Relaxed structures: Fd-3m Si(111) on P42/mnm TiO2(110)

6 cells of Si(111) on 4 of TiO2(110), with [1-21] along [1-10]; the film is strained by +2.7% and −2.5% in the plane and +0.0% along its normal. The learned potential PET-MAD placed the film on the substrate, for up to three pairs of terminations. DFT then relaxed up to 6 Å on each side of the interface, with the rest of the substrate held and the rest of the film rigid, and the same atoms of each slab alone.

The interface (H6O96Si96Ti48), relaxed in r2SCAN+rVV10:
246
Lattice="0 6.4877 0 -11.8296 0 0 0 0 60.48" pbc="T T F"
O -11.819 6.484 7.913
O -8.862 6.484 7.913
O -5.905 6.484 7.913
O -2.947 6.484 7.913
Ti -10.333 0.003 8.975
Ti -7.375 0.003 8.975
Ti -4.418 0.003 8.975
Ti -1.461 0.003 8.975
O -10.346 2.026 9.041
O -7.389 2.026 9.041
O -4.431 2.026 9.041
O -1.474 2.026 9.041
O -10.345 4.46 9.047
O -7.387 4.46 9.047
O -4.43 4.46 9.047
O -1.473 4.46 9.047
Ti -11.826 3.245 9.368
Ti -8.869 3.245 9.368
Ti -5.911 3.245 9.368
Ti -2.954 3.245 9.368
O -8.872 0.003 10.451
O -5.915 0.003 10.451
O -2.957 0.003 10.451
O 0 0.003 10.451
O -8.872 3.242 11.165
O -5.915 3.242 11.165
O -2.957 3.242 11.165
O 0 3.242 11.165
Ti -11.818 6.487 12.303
Ti -8.861 6.487 12.303
Ti -5.903 6.487 12.303
Ti -2.946 6.487 12.303
O -10.351 1.298 12.412
O -7.394 1.298 12.412
O -4.436 1.298 12.412
O -1.479 1.298 12.412
O -10.352 5.187 12.412
O -7.394 5.187 12.412
O -4.437 5.187 12.412
O -1.48 5.187 12.412
Ti -10.351 3.243 12.524
Ti -7.394 3.243 12.524
Ti -4.437 3.243 12.524
Ti -1.479 3.243 12.524
O -8.872 3.244 13.7
O -5.915 3.244 13.7
O -2.957 3.244 13.7
O 0 3.244 13.7
O -8.872 0 14.404
O -5.915 0 14.404
O -2.957 0 14.404
O 0 0 14.404
Ti -10.351 0 15.674
Ti -7.394 0 15.674
Ti -4.436 0 15.674
Ti -1.479 0 15.674
O -10.351 1.974 15.674
O -7.394 1.974 15.674
O -4.436 1.974 15.674
O -1.479 1.974 15.674
Ti -8.872 3.244 15.674
Ti -5.915 3.244 15.674
Ti -2.957 3.244 15.674
Ti 0 3.244 15.674
O -10.351 4.514 15.674
O -7.394 4.514 15.674
O -4.436 4.514 15.674
O -1.479 4.514 15.674
O -8.872 0 16.943
O -5.915 0 16.943
O -2.957 0 16.943
O 0 0 16.943
O -8.872 3.244 17.647
O -5.915 3.244 17.647
O -2.957 3.244 17.647
O 0 3.244 17.647
Ti -8.872 0 18.917
Ti -5.915 0 18.917
Ti -2.957 0 18.917
Ti 0 0 18.917
O -10.351 1.27 18.917
O -7.394 1.27 18.917
O -4.436 1.27 18.917
O -1.479 1.27 18.917
Ti -10.351 3.244 18.917
Ti -7.394 3.244 18.917
Ti -4.436 3.244 18.917
Ti -1.479 3.244 18.917
O -10.351 5.218 18.917
O -7.394 5.218 18.917
O -4.436 5.218 18.917
O -1.479 5.218 18.917
O -8.872 3.244 20.187
O -5.915 3.244 20.187
O -2.957 3.244 20.187
O 0 3.244 20.187
O -8.872 0 20.891
O -5.915 0 20.891
O -2.957 0 20.891
O 0 0 20.891
Ti -11.825 3.232 22.112
Ti -5.911 3.244 22.125
Ti -2.953 3.236 22.149
Ti -7.444 6.484 22.086
Ti -4.368 6.482 22.101
O -10.34 1.976 22.169
O -7.38 1.976 22.177
O -4.448 1.977 22.175
O -1.488 1.977 22.169
Ti -8.867 3.24 22.152
O -10.34 4.511 22.173
O -7.385 4.514 22.173
O -4.443 4.512 22.171
O -1.489 4.51 22.174
Ti -10.377 6.478 22.214
Ti -1.45 6.475 22.222
O -8.852 0.007 23.447
O -2.977 0.007 23.443
O -5.913 6.476 23.412
O -11.828 0.001 23.451
O 0 3.236 24.078
O -8.839 3.242 24.168
O -2.99 3.241 24.173
O -5.912 3.258 24.211
Ti -5.921 6.476 25.178
O -7.344 1.282 25.435
O -4.482 1.276 25.446
Ti -7.435 3.238 25.415
Ti -4.44 3.239 25.383
Ti -10.427 3.265 25.377
Ti -1.429 3.265 25.384
Ti -8.861 0.012 25.46
Ti -2.985 0.012 25.5
Ti -0.007 0.013 25.549
O -10.332 1.257 25.545
O -1.496 1.256 25.549
O -10.316 5.25 25.499
O -7.355 5.205 25.469
O -4.472 5.21 25.479
O -1.512 5.253 25.5
O -11.827 3.305 26.556
O -5.907 3.193 26.764
O -9.024 3.256 26.776
O -2.773 3.264 26.79
Si -7.977 0.003 28.175
Si -3.816 0.006 28.197
Si -11.809 6.442 28.217
Si -9.639 3.234 28.388
Si -2.152 3.239 28.392
Si -5.902 3.226 28.451
Si -11.811 2.21 28.928
Si -5.9 5.508 28.979
Si -9.856 5.449 29.127
Si -1.93 5.454 29.13
Si -7.816 2.087 29.244
Si -3.979 2.099 29.242
Si -11.809 2.187 31.352
Si -5.896 5.438 31.376
Si -9.844 5.411 31.472
Si -1.94 5.409 31.474
Si -7.856 2.156 31.558
Si -3.932 2.161 31.557
Si -9.868 1.13 32.249
Si -1.921 1.13 32.248
Si -7.852 4.386 32.245
Si -3.937 4.393 32.244
Si -5.892 1.101 32.29
Si -11.806 4.353 32.254
Si -9.834 1.139 34.607
Si -5.891 1.139 34.607
Si -1.948 1.139 34.607
Si -11.806 4.383 34.607
Si -7.863 4.383 34.607
Si -3.92 4.383 34.607
Si -11.806 0.088 35.391
Si -7.863 0.088 35.391
Si -3.92 0.088 35.391
Si -9.834 3.332 35.391
Si -5.891 3.332 35.391
Si -1.948 3.332 35.391
Si -11.806 0.058 37.744
Si -7.863 0.058 37.744
Si -3.92 0.058 37.744
Si -9.834 3.302 37.744
Si -5.891 3.302 37.744
Si -1.948 3.302 37.744
Si -11.806 2.251 38.528
Si -7.863 2.251 38.528
Si -3.92 2.251 38.528
Si -9.834 5.495 38.528
Si -5.891 5.495 38.528
Si -1.948 5.495 38.528
Si -11.806 2.22 40.881
Si -7.863 2.22 40.881
Si -3.92 2.22 40.881
Si -9.834 5.464 40.881
Si -5.891 5.464 40.881
Si -1.948 5.464 40.881
Si -9.834 1.169 41.664
Si -5.891 1.169 41.664
Si -1.948 1.169 41.664
Si -11.806 4.413 41.664
Si -7.863 4.413 41.664
Si -3.92 4.413 41.664
Si -9.834 1.139 44.017
Si -5.891 1.139 44.017
Si -1.948 1.139 44.017
Si -11.806 4.383 44.017
Si -7.863 4.383 44.017
Si -3.92 4.383 44.017
Si -11.806 0.088 44.801
Si -7.863 0.088 44.801
Si -3.92 0.088 44.801
Si -9.834 3.332 44.801
Si -5.891 3.332 44.801
Si -1.948 3.332 44.801
Si -11.795 0.105 47.148
Si -7.852 0.105 47.148
Si -3.909 0.105 47.148
Si -9.823 3.349 47.148
Si -5.88 3.349 47.148
Si -1.937 3.349 47.148
Si -11.796 2.304 47.927
Si -7.853 2.304 47.927
Si -3.91 2.304 47.927
Si -9.825 5.548 47.927
Si -5.882 5.548 47.927
Si -1.938 5.548 47.927
Si -11.798 2.305 50.275
Si -7.855 2.305 50.275
Si -3.912 2.305 50.275
Si -9.826 5.549 50.275
Si -5.883 5.549 50.275
Si -1.94 5.549 50.275
Si -9.825 1.262 51.029
Si -5.882 1.262 51.029
Si -1.939 1.262 51.029
Si -11.797 4.506 51.029
Si -7.854 4.506 51.029
Si -3.911 4.506 51.029
H -9.822 1.277 52.523
H -5.879 1.277 52.523
H -1.936 1.277 52.523
H -11.794 4.521 52.523
H -7.851 4.521 52.523
H -3.908 4.521 52.523

The strained slab of Fd-3m Si(111) alone (H6Si96), relaxed in r2SCAN+rVV10:
102
Lattice="0 6.4877 0 -11.8296 0 0 0 0 38.4" pbc="T T F"
Si -9.839 3.166 7.196
Si -5.895 3.165 7.198
Si -1.952 3.166 7.197
Si -11.81 6.409 7.197
Si -7.867 6.409 7.197
Si -3.924 6.41 7.196
Si -11.81 2.122 7.805
Si -7.867 2.121 7.806
Si -3.924 2.121 7.806
Si -9.838 5.365 7.806
Si -5.895 5.365 7.806
Si -1.952 5.365 7.805
Si -11.804 2.172 10.182
Si -7.861 2.171 10.183
Si -3.917 2.171 10.183
Si -9.832 5.415 10.183
Si -5.889 5.415 10.183
Si -1.946 5.415 10.182
Si -9.832 1.125 10.954
Si -5.889 1.125 10.954
Si -1.945 1.125 10.954
Si -11.804 4.369 10.954
Si -7.861 4.369 10.954
Si -3.917 4.369 10.954
Si -9.83 1.126 13.316
Si -5.887 1.126 13.316
Si -1.944 1.126 13.316
Si -11.802 4.37 13.316
Si -7.859 4.37 13.316
Si -3.915 4.37 13.316
Si -11.802 0.075 14.1
Si -7.859 0.075 14.1
Si -3.915 0.075 14.1
Si -9.83 3.319 14.1
Si -5.887 3.319 14.1
Si -1.944 3.319 14.1
Si -11.802 0.045 16.453
Si -7.859 0.045 16.453
Si -3.915 0.045 16.453
Si -9.83 3.288 16.453
Si -5.887 3.288 16.453
Si -1.944 3.288 16.453
Si -11.802 2.237 17.236
Si -7.859 2.237 17.236
Si -3.915 2.237 17.236
Si -9.83 5.481 17.236
Si -5.887 5.481 17.236
Si -1.944 5.481 17.236
Si -11.802 2.207 19.589
Si -7.859 2.207 19.589
Si -3.915 2.207 19.589
Si -9.83 5.451 19.589
Si -5.887 5.451 19.589
Si -1.944 5.451 19.589
Si -9.83 1.156 20.373
Si -5.887 1.156 20.373
Si -1.944 1.156 20.373
Si -11.802 4.4 20.373
Si -7.859 4.4 20.373
Si -3.915 4.4 20.373
Si -9.83 1.126 22.726
Si -5.887 1.126 22.726
Si -1.944 1.126 22.726
Si -11.802 4.37 22.726
Si -7.859 4.37 22.726
Si -3.915 4.37 22.726
Si -11.802 0.075 23.51
Si -7.859 0.075 23.51
Si -3.915 0.075 23.51
Si -9.83 3.319 23.51
Si -5.887 3.319 23.51
Si -1.944 3.319 23.51
Si -11.791 0.092 25.857
Si -7.848 0.092 25.857
Si -3.905 0.092 25.857
Si -9.819 3.336 25.857
Si -5.876 3.336 25.857
Si -1.933 3.336 25.857
Si -11.792 2.291 26.636
Si -7.849 2.291 26.636
Si -3.906 2.291 26.636
Si -9.821 5.535 26.636
Si -5.877 5.535 26.636
Si -1.934 5.535 26.636
Si -11.794 2.292 28.984
Si -7.851 2.292 28.984
Si -3.907 2.292 28.984
Si -9.822 5.535 28.984
Si -5.879 5.535 28.984
Si -1.936 5.535 28.984
Si -9.821 1.249 29.738
Si -5.878 1.249 29.738
Si -1.935 1.249 29.738
Si -11.793 4.492 29.738
Si -7.85 4.492 29.738
Si -3.906 4.492 29.738
H -9.818 1.264 31.232
H -5.875 1.264 31.232
H -1.932 1.264 31.232
H -11.79 4.508 31.232
H -7.847 4.508 31.232
H -3.903 4.508 31.232
